Relaxed structures from a DFT study of Ta(HI)NI2 adsorbed on N-terminated ε-TaN(10-11)

They can include metastable forms and reference structures, such as a clean host or a free molecule. Learned potentials proposed many of the starting structures, and made any amorphous part.

A slab (HI3N49Ta49), relaxed in rev-vdW-DF2 with the first 56 atoms held:
102
Lattice="10.7408 0 0 0 10.4199 0 0 0 27.5" pbc="T T F"
N 3.712 1.023 6
N 9.083 3.628 6
N 3.712 6.233 6
N 9.083 8.838 6
Ta 5.541 0 6.553
Ta 0.17 2.605 6.553
Ta 5.541 5.21 6.553
Ta 0.17 7.815 6.553
Ta 2.224 0 6.961
N 7.594 0.559 6.961
Ta 7.594 2.605 6.961
N 2.224 3.164 6.961
Ta 2.224 5.21 6.961
N 7.594 5.769 6.961
Ta 7.594 7.815 6.961
N 2.224 8.374 6.961
Ta 9.648 0 7.369
Ta 4.277 2.605 7.369
Ta 9.648 5.21 7.369
Ta 4.277 7.815 7.369
N 0.735 1.023 7.922
N 6.106 3.628 7.922
N 0.735 6.233 7.922
N 6.106 8.838 7.922
N 5.292 1.023 8.447
N 10.662 3.628 8.447
N 5.292 6.233 8.447
N 10.662 8.838 8.447
Ta 7.12 0 9
Ta 1.75 2.605 9
Ta 7.12 5.21 9
Ta 1.75 7.815 9
Ta 3.803 0 9.408
N 9.174 0.559 9.408
Ta 9.174 2.605 9.408
N 3.803 3.164 9.408
Ta 3.803 5.21 9.408
N 9.174 5.769 9.408
Ta 9.174 7.815 9.408
N 3.803 8.374 9.408
Ta 0.486 0 9.816
Ta 5.857 2.605 9.816
Ta 0.486 5.21 9.816
Ta 5.857 7.815 9.816
N 2.315 1.023 10.369
N 7.685 3.628 10.369
N 2.315 6.233 10.369
N 7.685 8.838 10.369
N 6.872 1.023 10.894
N 1.501 3.628 10.894
N 6.872 6.233 10.894
N 1.501 8.838 10.894
Ta 8.7 0 11.447
Ta 3.33 2.605 11.447
Ta 8.7 5.21 11.447
Ta 3.33 7.815 11.447
N 0.012 5.776 11.842
Ta 0.011 7.815 11.85
N 0.006 0.546 11.855
Ta 0.023 2.589 11.865
N 5.38 3.163 11.858
Ta 5.376 5.208 11.857
N 5.388 8.36 11.862
Ta 5.395 10.401 11.851
Ta 7.447 2.606 12.272
Ta 2.066 5.216 12.263
Ta 7.437 7.813 12.276
Ta 2.067 10.412 12.257
N 3.907 1.015 12.787
N 9.285 3.636 12.817
N 3.89 6.238 12.809
N 9.259 8.83 12.801
N 3.055 8.828 13.313
N 8.403 0.995 13.355
N 3.051 3.604 13.359
N 8.392 6.191 13.374
Ta 4.968 2.616 13.931
Ta 10.333 5.229 13.884
Ta 4.973 7.813 13.936
Ta 10.325 10.408 13.928
Ta 1.554 2.528 14.241
N 1.587 5.85 14.232
Ta 1.513 7.854 14.246
N 1.636 0.529 14.318
N 6.963 3.216 14.265
Ta 6.81 5.195 14.259
N 6.993 8.391 14.334
Ta 6.87 10.407 14.277
Ta 3.729 0.033 14.59
Ta 9.076 2.605 14.669
Ta 3.666 5.243 14.678
Ta 9.055 7.821 14.665
N 0.019 8.796 15.141
N 5.376 0.985 15.158
N 0.105 3.553 15.197
N 5.332 6.173 15.178
N 9.683 6.179 15.814
Ta 10.102 4.628 16.731
I 2.251 4.779 17.294
I 8.254 2.6 17.409
I 9.718 5.558 19.419
H 0.306 6.517 19.749

A slab (HI3N49Ta49), relaxed in rev-vdW-DF2 with the first 56 atoms held:
102
Lattice="10.7408 0 0 0 10.4199 0 0 0 27.5" pbc="T T F"
N 3.712 1.023 6
N 9.083 3.628 6
N 3.712 6.233 6
N 9.083 8.838 6
Ta 5.541 0 6.553
Ta 0.17 2.605 6.553
Ta 5.541 5.21 6.553
Ta 0.17 7.815 6.553
Ta 2.224 0 6.961
N 7.594 0.559 6.961
Ta 7.594 2.605 6.961
N 2.224 3.164 6.961
Ta 2.224 5.21 6.961
N 7.594 5.769 6.961
Ta 7.594 7.815 6.961
N 2.224 8.374 6.961
Ta 9.648 0 7.369
Ta 4.277 2.605 7.369
Ta 9.648 5.21 7.369
Ta 4.277 7.815 7.369
N 0.735 1.023 7.922
N 6.106 3.628 7.922
N 0.735 6.233 7.922
N 6.106 8.838 7.922
N 5.292 1.023 8.447
N 10.662 3.628 8.447
N 5.292 6.233 8.447
N 10.662 8.838 8.447
Ta 7.12 0 9
Ta 1.75 2.605 9
Ta 7.12 5.21 9
Ta 1.75 7.815 9
Ta 3.803 0 9.408
N 9.174 0.559 9.408
Ta 9.174 2.605 9.408
N 3.803 3.164 9.408
Ta 3.803 5.21 9.408
N 9.174 5.769 9.408
Ta 9.174 7.815 9.408
N 3.803 8.374 9.408
Ta 0.486 0 9.816
Ta 5.857 2.605 9.816
Ta 0.486 5.21 9.816
Ta 5.857 7.815 9.816
N 2.315 1.023 10.369
N 7.685 3.628 10.369
N 2.315 6.233 10.369
N 7.685 8.838 10.369
N 6.872 1.023 10.894
N 1.501 3.628 10.894
N 6.872 6.233 10.894
N 1.501 8.838 10.894
Ta 8.7 0 11.447
Ta 3.33 2.605 11.447
Ta 8.7 5.21 11.447
Ta 3.33 7.815 11.447
N 0.011 0.553 11.845
N 5.383 3.173 11.828
Ta 0.028 7.795 11.848
N 5.38 8.361 11.848
Ta 5.395 10.402 11.845
Ta 0.007 2.601 11.863
Ta 5.388 5.213 11.859
N 0.014 5.752 11.854
Ta 7.433 2.601 12.287
Ta 2.072 5.217 12.274
Ta 7.439 7.809 12.264
Ta 2.076 10.414 12.272
N 3.9 1.012 12.786
N 9.254 3.631 12.82
N 3.893 6.237 12.803
N 9.281 8.831 12.782
N 8.42 6.202 13.343
N 8.455 0.996 13.394
N 3.013 3.596 13.358
N 3.059 8.826 13.372
Ta 4.91 2.602 13.828
Ta 10.367 5.21 13.918
Ta 4.986 7.819 13.925
Ta 10.37 10.412 13.897
Ta 6.912 10.361 14.241
N 1.621 0.58 14.304
Ta 1.454 2.586 14.254
N 6.931 3.169 14.339
Ta 6.881 5.231 14.309
N 1.642 5.794 14.324
Ta 1.498 7.8 14.262
N 7.022 8.356 14.325
Ta 9.107 7.833 14.583
Ta 3.7 0.031 14.674
Ta 9.037 2.648 14.715
Ta 3.719 5.216 14.66
N 5.448 1.015 15.118
N 5.373 6.241 15.136
N 0.012 8.788 15.147
N 0.001 3.584 15.165
N 4.537 3.647 15.729
Ta 5.878 2.53 16.441
I 8.375 0.621 16.884
I 7.931 4.461 17.067
I 3.579 0.661 17.462
H 5.527 2.885 18.159

A slab (HI3N49Ta49), relaxed in rev-vdW-DF2 with the first 56 atoms held:
102
Lattice="10.7408 0 0 0 10.4199 0 0 0 27.5" pbc="T T F"
N 3.712 1.023 6
N 9.083 3.628 6
N 3.712 6.233 6
N 9.083 8.838 6
Ta 5.541 0 6.553
Ta 0.17 2.605 6.553
Ta 5.541 5.21 6.553
Ta 0.17 7.815 6.553
Ta 2.224 0 6.961
N 7.594 0.559 6.961
Ta 7.594 2.605 6.961
N 2.224 3.164 6.961
Ta 2.224 5.21 6.961
N 7.594 5.769 6.961
Ta 7.594 7.815 6.961
N 2.224 8.374 6.961
Ta 9.648 0 7.369
Ta 4.277 2.605 7.369
Ta 9.648 5.21 7.369
Ta 4.277 7.815 7.369
N 0.735 1.023 7.922
N 6.106 3.628 7.922
N 0.735 6.233 7.922
N 6.106 8.838 7.922
N 5.292 1.023 8.447
N 10.662 3.628 8.447
N 5.292 6.233 8.447
N 10.662 8.838 8.447
Ta 7.12 0 9
Ta 1.75 2.605 9
Ta 7.12 5.21 9
Ta 1.75 7.815 9
Ta 3.803 0 9.408
N 9.174 0.559 9.408
Ta 9.174 2.605 9.408
N 3.803 3.164 9.408
Ta 3.803 5.21 9.408
N 9.174 5.769 9.408
Ta 9.174 7.815 9.408
N 3.803 8.374 9.408
Ta 0.486 0 9.816
Ta 5.857 2.605 9.816
Ta 0.486 5.21 9.816
Ta 5.857 7.815 9.816
N 2.315 1.023 10.369
N 7.685 3.628 10.369
N 2.315 6.233 10.369
N 7.685 8.838 10.369
N 6.872 1.023 10.894
N 1.501 3.628 10.894
N 6.872 6.233 10.894
N 1.501 8.838 10.894
Ta 8.7 0 11.447
Ta 3.33 2.605 11.447
Ta 8.7 5.21 11.447
Ta 3.33 7.815 11.447
N 0.005 0.549 11.845
N 5.383 3.173 11.843
Ta 0.026 7.795 11.848
N 5.387 8.367 11.849
Ta 0.013 2.597 11.861
Ta 5.389 5.216 11.865
N 0.019 5.752 11.859
Ta 5.399 10.409 11.86
Ta 7.434 2.595 12.282
Ta 2.08 5.222 12.277
Ta 7.443 7.81 12.265
Ta 2.062 10.414 12.264
N 3.888 1.022 12.783
N 9.262 3.627 12.804
N 3.892 6.244 12.803
N 9.282 8.829 12.781
N 8.431 6.203 13.338
N 3.049 8.82 13.336
N 8.434 0.975 13.407
N 3.029 3.606 13.354
Ta 4.896 2.617 13.876
Ta 10.376 5.206 13.923
Ta 4.979 7.85 13.918
Ta 10.366 10.398 13.902
N 1.638 0.556 14.335
Ta 1.477 2.569 14.253
N 6.982 3.209 14.307
Ta 6.87 5.271 14.321
N 1.645 5.804 14.332
Ta 1.499 7.808 14.269
N 7.031 8.378 14.316
Ta 6.864 10.375 14.293
Ta 3.741 0.024 14.585
Ta 9.109 7.815 14.58
Ta 9.065 2.602 14.68
Ta 3.742 5.213 14.675
N 5.36 6.287 15.143
N 0.016 3.558 15.158
N 0.005 8.792 15.162
N 5.374 1.012 15.32
N 4.612 3.692 15.718
Ta 6.224 2.657 16.201
I 8.437 0.769 16.921
I 7.892 4.792 17.145
H 3.447 2.954 18.157
I 4.768 2.128 18.723

A slab (HI3N49Ta49), relaxed in rev-vdW-DF2 with the first 56 atoms held:
102
Lattice="10.7408 0 0 0 10.4199 0 0 0 27.5" pbc="T T F"
N 3.712 1.023 6
N 9.083 3.628 6
N 3.712 6.233 6
N 9.083 8.838 6
Ta 5.541 0 6.553
Ta 0.17 2.605 6.553
Ta 5.541 5.21 6.553
Ta 0.17 7.815 6.553
Ta 2.224 0 6.961
N 7.594 0.559 6.961
Ta 7.594 2.605 6.961
N 2.224 3.164 6.961
Ta 2.224 5.21 6.961
N 7.594 5.769 6.961
Ta 7.594 7.815 6.961
N 2.224 8.374 6.961
Ta 9.648 0 7.369
Ta 4.277 2.605 7.369
Ta 9.648 5.21 7.369
Ta 4.277 7.815 7.369
N 0.735 1.023 7.922
N 6.106 3.628 7.922
N 0.735 6.233 7.922
N 6.106 8.838 7.922
N 5.292 1.023 8.447
N 10.662 3.628 8.447
N 5.292 6.233 8.447
N 10.662 8.838 8.447
Ta 7.12 0 9
Ta 1.75 2.605 9
Ta 7.12 5.21 9
Ta 1.75 7.815 9
Ta 3.803 0 9.408
N 9.174 0.559 9.408
Ta 9.174 2.605 9.408
N 3.803 3.164 9.408
Ta 3.803 5.21 9.408
N 9.174 5.769 9.408
Ta 9.174 7.815 9.408
N 3.803 8.374 9.408
Ta 0.486 0 9.816
Ta 5.857 2.605 9.816
Ta 0.486 5.21 9.816
Ta 5.857 7.815 9.816
N 2.315 1.023 10.369
N 7.685 3.628 10.369
N 2.315 6.233 10.369
N 7.685 8.838 10.369
N 6.872 1.023 10.894
N 1.501 3.628 10.894
N 6.872 6.233 10.894
N 1.501 8.838 10.894
Ta 8.7 0 11.447
Ta 3.33 2.605 11.447
Ta 8.7 5.21 11.447
Ta 3.33 7.815 11.447
Ta 0.027 2.584 11.848
N 5.387 3.158 11.85
N 0.005 5.759 11.845
N 5.382 8.383 11.844
Ta 5.389 0.006 11.864
N 0.019 0.542 11.859
Ta 5.398 5.2 11.861
Ta 0.013 7.806 11.861
Ta 2.08 0.012 12.277
Ta 7.443 2.601 12.266
Ta 2.062 5.203 12.264
Ta 7.434 7.806 12.282
N 3.893 1.034 12.804
N 9.282 3.619 12.781
N 3.887 6.232 12.782
N 9.262 8.837 12.803
N 8.431 0.993 13.338
N 3.048 3.608 13.336
N 8.433 6.184 13.406
N 3.027 8.816 13.353
Ta 4.98 2.642 13.918
Ta 10.366 5.189 13.902
Ta 4.893 7.827 13.878
Ta 10.377 10.415 13.923
Ta 6.87 0.065 14.32
N 1.647 0.594 14.332
Ta 1.499 2.598 14.269
N 7.032 3.17 14.318
Ta 6.861 5.169 14.298
N 1.638 5.766 14.333
Ta 1.476 7.778 14.252
N 6.983 8.422 14.305
Ta 9.108 2.607 14.581
Ta 3.74 5.235 14.584
Ta 3.742 0.005 14.675
Ta 9.065 7.807 14.677
N 5.359 1.079 15.144
N 0.004 3.583 15.162
N 0.017 8.768 15.156
N 5.366 6.224 15.328
N 4.614 8.902 15.723
Ta 6.247 7.86 16.186
I 8.415 5.977 16.933
I 7.908 10.011 17.133
I 4.508 7.647 18.59
H 5.226 6.8 19.804

A slab (HI3N49Ta49), relaxed in rev-vdW-DF2 with the first 56 atoms held:
102
Lattice="10.7408 0 0 0 10.4199 0 0 0 27.5" pbc="T T F"
N 3.712 1.023 6
N 9.083 3.628 6
N 3.712 6.233 6
N 9.083 8.838 6
Ta 5.541 0 6.553
Ta 0.17 2.605 6.553
Ta 5.541 5.21 6.553
Ta 0.17 7.815 6.553
Ta 2.224 0 6.961
N 7.594 0.559 6.961
Ta 7.594 2.605 6.961
N 2.224 3.164 6.961
Ta 2.224 5.21 6.961
N 7.594 5.769 6.961
Ta 7.594 7.815 6.961
N 2.224 8.374 6.961
Ta 9.648 0 7.369
Ta 4.277 2.605 7.369
Ta 9.648 5.21 7.369
Ta 4.277 7.815 7.369
N 0.735 1.023 7.922
N 6.106 3.628 7.922
N 0.735 6.233 7.922
N 6.106 8.838 7.922
N 5.292 1.023 8.447
N 10.662 3.628 8.447
N 5.292 6.233 8.447
N 10.662 8.838 8.447
Ta 7.12 0 9
Ta 1.75 2.605 9
Ta 7.12 5.21 9
Ta 1.75 7.815 9
Ta 3.803 0 9.408
N 9.174 0.559 9.408
Ta 9.174 2.605 9.408
N 3.803 3.164 9.408
Ta 3.803 5.21 9.408
N 9.174 5.769 9.408
Ta 9.174 7.815 9.408
N 3.803 8.374 9.408
Ta 0.486 0 9.816
Ta 5.857 2.605 9.816
Ta 0.486 5.21 9.816
Ta 5.857 7.815 9.816
N 2.315 1.023 10.369
N 7.685 3.628 10.369
N 2.315 6.233 10.369
N 7.685 8.838 10.369
N 6.872 1.023 10.894
N 1.501 3.628 10.894
N 6.872 6.233 10.894
N 1.501 8.838 10.894
Ta 8.7 0 11.447
Ta 3.33 2.605 11.447
Ta 8.7 5.21 11.447
Ta 3.33 7.815 11.447
N 5.38 3.157 11.848
N 0.016 5.765 11.85
Ta 0.022 7.805 11.849
Ta 5.392 10.403 11.847
N 0.005 0.559 11.851
Ta 0.015 2.606 11.869
Ta 5.385 5.207 11.853
N 5.389 8.364 11.862
Ta 2.057 0.007 12.27
Ta 7.434 2.597 12.259
Ta 2.062 5.204 12.271
Ta 7.443 7.815 12.274
N 3.903 1.011 12.787
N 9.269 3.658 12.796
N 3.899 6.244 12.788
N 9.277 8.832 12.785
N 3.057 8.823 13.315
N 8.415 0.961 13.371
N 3.055 3.582 13.382
N 8.4 6.204 13.35
Ta 4.971 2.566 13.897
Ta 10.325 5.213 13.915
Ta 4.981 7.803 13.936
Ta 10.347 10.388 13.904
N 1.632 0.591 14.326
Ta 1.494 2.597 14.325
N 6.954 3.172 14.267
Ta 6.867 5.176 14.28
N 1.601 5.81 14.28
Ta 1.539 7.818 14.255
N 7.019 8.387 14.332
Ta 6.867 10.393 14.308
Ta 3.728 0.006 14.589
Ta 9.003 2.654 14.631
Ta 3.689 5.26 14.645
Ta 9.075 7.807 14.657
N 0.052 8.786 15.113
N 5.34 0.973 15.16
N 5.374 6.151 15.163
N 10.718 3.584 15.307
N 9.651 6.203 15.78
I 8.584 0.74 16.716
I 3.166 3.442 16.738
Ta 9.545 4.585 16.71
H 0.232 4.281 17.756
I 7.336 4.594 18.235
